Relaxed structures: K4ZnSb2

In K4ZnSb2, one Zn atom in 4 was replaced by Cu, Ga or Ag. All runs used one cell of 28 atoms, in which the atoms and the lattice relaxed.

K4ZnSb2 (R-3m), relaxed in r2SCAN0 (VASP):
{"group": "R-3m", "cell": {"a": 5.991, "c": 28.682}, "sites": [["K", "6c", 0, 0, 0.2085], ["K", "6c", 0, 0, 0.3826], ["Sb", "6c", 0, 0, 0.086], ["Zn", "3a", 0, 0, 0]]}

Cu substituting for Zn in K4ZnSb2 (R-3m), 1 in 4, spin-polarized, relaxed in r2SCAN (our DFT code):
{"group": "R-3m", "cell": {"a": 11.938, "c": 28.901}, "sites": [["Cu", "3a", 0, 0, 0], ["K", "6c", 0, 0, 0.2087], ["K", "6c", 0, 0, 0.3804], ["K", "18h", 0.0013, 0.5006, 0.7921], ["K", "18h", 0.004, 0.502, 0.6222], ["Sb", "6c", 0, 0, 0.0844], ["Sb", "18h", 0.0001, 0.5001, 0.0854], ["Zn", "9e", 0, 0.5, 0]]}

Cu substituting for Zn in K4ZnSb2 (R-3m), 1 in 4, spin-polarized, relaxed in PBEsol (our DFT code):
{"group": "R-3m", "cell": {"a": 11.81, "c": 28.671}, "sites": [["Cu", "3a", 0, 0, 0], ["K", "6c", 0, 0, 0.2088], ["K", "6c", 0, 0, 0.381], ["K", "18h", 0.0016, 0.5008, 0.7919], ["K", "18h", 0.0043, 0.5022, 0.6218], ["Sb", "6c", 0, 0, 0.0849], ["Sb", "18h", 0.0001, 0.5, 0.0859], ["Zn", "9e", 0, 0.5, 0]]}

Cu substituting for Zn in K4ZnSb2 (R-3m), 1 in 4, spin-polarized, relaxed in HSE06 (VASP):
{"group": "R-3m", "cell": {"a": 11.999, "c": 28.978}, "sites": [["Cu", "3a", 0, 0, 0], ["K", "6c", 0, 0, 0.2089], ["K", "6c", 0, 0, 0.3842], ["K", "18h", 0.0011, 0.5006, 0.792], ["K", "18h", 0.0034, 0.5017, 0.6192], ["Sb", "6c", 0, 0, 0.0847], ["Sb", "18h", 0.0001, 0.5, 0.0858], ["Zn", "9e", 0, 0.5, 0]]}

Cu substituting for Zn in K4ZnSb2 (R-3m), 1 in 4, spin-polarized, relaxed in r2SCAN0 (VASP):
{"group": "R-3m", "cell": {"a": 11.916, "c": 28.755}, "sites": [["Cu", "3a", 0, 0, 0], ["K", "6c", 0, 0, 0.2088], ["K", "6c", 0, 0, 0.3822], ["K", "18h", 0.0009, 0.5004, 0.7921], ["K", "18h", 0.0032, 0.5016, 0.621], ["Sb", "6c", 0, 0, 0.0844], ["Sb", "18h", 0, 0.5, 0.0856], ["Zn", "9e", 0, 0.5, 0]]}

Ga substituting for Zn in K4ZnSb2 (R-3m), 1 in 4, spin-polarized, relaxed in r2SCAN (our DFT code):
{"group": "R-3m", "cell": {"a": 12.007, "c": 28.842}, "sites": [["Ga", "3a", 0, 0, 0], ["K", "6c", 0, 0, 0.2093], ["K", "6c", 0, 0, 0.3807], ["K", "18h", 0.0015, 0.5008, 0.3811], ["K", "18h", 0.0026, 0.5013, 0.2084], ["Sb", "6c", 0, 0, 0.0866], ["Sb", "18h", 0.0001, 0.5, 0.9142], ["Zn", "9e", 0, 0.5, 0]]}

Ga substituting for Zn in K4ZnSb2 (R-3m), 1 in 4, spin-polarized, relaxed in PBEsol (our DFT code):
{"group": "R-3m", "cell": {"a": 11.894, "c": 28.677}, "sites": [["Ga", "3a", 0, 0, 0], ["K", "6c", 0, 0, 0.21], ["K", "6c", 0, 0, 0.3815], ["K", "18h", 0.0032, 0.5016, 0.3819], ["K", "18h", 0.0033, 0.5016, 0.2085], ["Sb", "6c", 0, 0, 0.0868], ["Sb", "18h", 0, 0.5, 0.9137], ["Zn", "9e", 0, 0.5, 0]]}

Ga substituting for Zn in K4ZnSb2 (R-3m), 1 in 4, spin-polarized, relaxed in HSE06 (VASP):
{"group": "R-3m", "cell": {"a": 12.101, "c": 28.859}, "sites": [["Ga", "3a", 0, 0, 0], ["K", "6c", 0, 0, 0.2096], ["K", "6c", 0, 0, 0.3843], ["K", "18h", 0.0039, 0.5019, 0.3844], ["K", "18h", 0.0039, 0.5019, 0.2089], ["Sb", "6c", 0, 0, 0.086], ["Sb", "18h", 0.0004, 0.5002, 0.9135], ["Zn", "9e", 0, 0.5, 0]]}

Ga substituting for Zn in K4ZnSb2 (R-3m), 1 in 4, spin-polarized, relaxed in r2SCAN0 (VASP):
{"group": "R-3m", "cell": {"a": 12.012, "c": 28.658}, "sites": [["Ga", "3a", 0, 0, 0], ["K", "6c", 0, 0, 0.2094], ["K", "6c", 0, 0, 0.3828], ["K", "18h", 0.0035, 0.5017, 0.2087], ["K", "18h", 0.0036, 0.5018, 0.383], ["Sb", "6c", 0, 0, 0.086], ["Sb", "18h", 0.0003, 0.5001, 0.9138], ["Zn", "9e", 0, 0.5, 0]]}

Ag substituting for Zn in K4ZnSb2 (R-3m), 1 in 4, spin-polarized, relaxed in r2SCAN (our DFT code):
{"group": "R-3m", "cell": {"a": 11.947, "c": 29.161}, "sites": [["Ag", "3a", 0, 0, 0], ["K", "6c", 0, 0, 0.2108], ["K", "6c", 0, 0, 0.3794], ["K", "18h", 0.0002, 0.5001, 0.207], ["K", "18h", 0.0051, 0.5025, 0.62], ["Sb", "6c", 0, 0, 0.0899], ["Sb", "18h", 0.001, 0.5005, 0.0848], ["Zn", "9e", 0, 0.5, 0]]}

Ag substituting for Zn in K4ZnSb2 (R-3m), 1 in 4, spin-polarized, relaxed in PBEsol (our DFT code):
{"group": "R-3m", "cell": {"a": 11.822, "c": 28.901}, "sites": [["Ag", "3a", 0, 0, 0], ["K", "6c", 0, 0, 0.2108], ["K", "6c", 0, 0, 0.3802], ["K", "18h", 0, 0.5, 0.7927], ["K", "18h", 0.0051, 0.5026, 0.6196], ["Sb", "6c", 0, 0, 0.0901], ["Sb", "18h", 0.001, 0.5005, 0.0854], ["Zn", "9e", 0, 0.5, 0]]}

Ag substituting for Zn in K4ZnSb2 (R-3m), 1 in 4, spin-polarized, relaxed in HSE06 (VASP):
{"group": "R-3m", "cell": {"a": 12.014, "c": 29.212}, "sites": [["Ag", "3a", 0, 0, 0], ["K", "6c", 0, 0, 0.2109], ["K", "6c", 0, 0, 0.3833], ["K", "18h", 0.0004, 0.5002, 0.2072], ["K", "18h", 0.0041, 0.502, 0.617], ["Sb", "6c", 0, 0, 0.0898], ["Sb", "18h", 0.0009, 0.5004, 0.0852], ["Zn", "9e", 0, 0.5, 0]]}

Ag substituting for Zn in K4ZnSb2 (R-3m), 1 in 4, spin-polarized, relaxed in r2SCAN0 (VASP):
{"group": "R-3m", "cell": {"a": 11.928, "c": 28.983}, "sites": [["Ag", "3a", 0, 0, 0], ["K", "6c", 0, 0, 0.211], ["K", "6c", 0, 0, 0.3813], ["K", "18h", 0.0009, 0.5004, 0.207], ["K", "18h", 0.0039, 0.502, 0.6189], ["Sb", "6c", 0, 0, 0.0896], ["Sb", "18h", 0.0009, 0.5004, 0.0851], ["Zn", "9e", 0, 0.5, 0]]}
